Relaxed crystal structures

RbMnF6 (P-1), relaxed in r2SCAN+U:
{"group": "P-1", "cell": {"a": 4.869, "b": 4.968, "c": 5.003, "alpha": 97.25, "beta": 96.96, "gamma": 97.07}, "sites": [["Rb", "1a", 0, 0, 0], ["Mn", "1h", 0.5, 0.5, 0.5], ["F", "2i", 0.1962, 0.5739, 0.3088], ["F", "2i", 0.3055, 0.2034, 0.5763], ["F", "2i", 0.4209, 0.6938, 0.7954]]}

RbMnF6 (P-1), relaxed in r2SCAN:
{"group": "P-1", "cell": {"a": 4.883, "b": 5.001, "c": 4.974, "alpha": 97.14, "beta": 96.93, "gamma": 97.45}, "sites": [["Rb", "1a", 0, 0, 0], ["Mn", "1h", 0.5, 0.5, 0.5], ["F", "2i", 0.2015, 0.5742, 0.3055], ["F", "2i", 0.3014, 0.2059, 0.5752], ["F", "2i", 0.4196, 0.6925, 0.7946]]}

Mn5Sb2F30 (P-1), relaxed in r2SCAN+U:
{"group": "P-1", "cell": {"a": 4.875, "b": 7.07, "c": 13.837, "alpha": 99.44, "beta": 78.88, "gamma": 89.83}, "sites": [["Mn", "1a", 0, 0, 0], ["Mn", "2i", 0.3862, 0.0973, 0.1955], ["Mn", "2i", 0.3889, 0.5921, 0.1897], ["Sb", "2i", 0.7719, 0.7027, 0.4028], ["F", "2i", 0.2739, 0.0998, 0.0697], ["F", "2i", 0.7455, -0.0068, 0.1184], ["F", "2i", 0.8742, 0.2302, -0.0008], ["F", "2i", 0.5098, 0.0873, 0.3013], ["F", "2i", 0.063, 0.1889, 0.2543], ["F", "2i", 0.5219, 0.3443, 0.1924], ["F", "2i", 0.2622, 0.8449, 0.1926], ["F", "2i", 0.1282, 0.5024, 0.1317], ["F", "2i", 0.6249, 0.6013, 0.0831], ["F", "2i", 0.6633, 0.6936, 0.2665], ["F", "2i", 0.14, 0.5888, 0.3172], ["F", "2i", 0.8938, 0.6911, 0.5204], ["F", "2i", 0.4195, 0.814, 0.4577], ["F", "2i", 0.9337, 0.9326, 0.3816], ["F", "2i", 0.6515, 0.4524, 0.3897]]}

MnSb2F12 (R-3), relaxed in r2SCAN+U:
{"group": "R-3", "cell": {"a": 5.144, "c": 27.897}, "sites": [["Mn", "3a", 0, 0, 0], ["Sb", "6c", 0, 0, 0.2452], ["F", "18f", 0.3635, 0.0545, 0.0432], ["F", "18f", 0.9853, 0.639, 0.1213]]}

Mn5(AsF6)2F18 (P-1), relaxed in r2SCAN+U:
{"group": "P-1", "cell": {"a": 4.815, "b": 7.067, "c": 13.605, "alpha": 100.13, "beta": 78.89, "gamma": 89.97}, "sites": [["Mn", "1a", 0, 0, 0], ["Mn", "2i", 0.3841, 0.1016, 0.2001], ["Mn", "2i", 0.3858, 0.5965, 0.1945], ["As", "2i", 0.7723, 0.7036, 0.4027], ["F", "2i", 0.2747, 0.1034, 0.0715], ["F", "2i", 0.7459, 0.995, 0.1213], ["F", "2i", 0.8695, 0.2294, 0.9995], ["F", "2i", 0.5064, 0.0947, 0.3086], ["F", "2i", 0.0561, 0.1924, 0.2603], ["F", "2i", 0.5202, 0.3489, 0.1978], ["F", "2i", 0.2603, 0.8491, 0.1965], ["F", "2i", 0.1267, 0.5042, 0.1331], ["F", "2i", 0.6282, 0.6033, 0.0866], ["F", "2i", 0.6659, 0.6999, 0.2732], ["F", "2i", 0.1269, 0.5959, 0.3224], ["F", "2i", 0.8989, 0.6938, 0.5087], ["F", "2i", 0.449, 0.801, 0.4594], ["F", "2i", 0.9155, 0.9161, 0.3845], ["F", "2i", 0.6673, 0.4733, 0.3887]]}

MnGeF6 (R-3), relaxed in r2SCAN+U:
{"group": "R-3", "cell": {"a": 5.082, "c": 13.66}, "sites": [["Ge", "3a", 0, 0, 0], ["Mn", "3b", 0, 0, 0.5], ["F", "18f", 0.2742, 0.3021, 0.0763]]}

Mn(AsF6)2 (R-3), relaxed in r2SCAN+U:
{"group": "R-3", "cell": {"a": 5.031, "c": 26.953}, "sites": [["Mn", "3a", 0, 0, 0], ["As", "6c", 0, 0, 0.2469], ["F", "18f", 0.3784, 0.0645, 0.044], ["F", "18f", 0.9635, 0.6123, 0.1186]]}

MnF4 (I41/a), relaxed in r2SCAN:
{"group": "I4_1/a", "origin": 1, "cell": {"a": 12.584, "c": 6.076}, "sites": [["Mn", "16f", 0.1202, 0.1301, 0.8614], ["F", "16f", 0.1324, 0.0255, 0.0935], ["F", "16f", 0.131, 0.233, 0.0978], ["F", "16f", 0.1125, 0.2297, 0.6725], ["F", "16f", 0.1107, 0.0298, 0.6748]]}

Mn2SnF12 (R-3), relaxed in r2SCAN+U:
{"group": "R-3", "cell": {"a": 5.029, "c": 27.063}, "sites": [["Sn", "3a", 0, 0, 0], ["Mn", "6c", 0, 0, 0.2441], ["F", "18f", 0.3466, 0.0473, 0.0409], ["F", "18f", 0.9743, 0.6127, 0.1202]]}
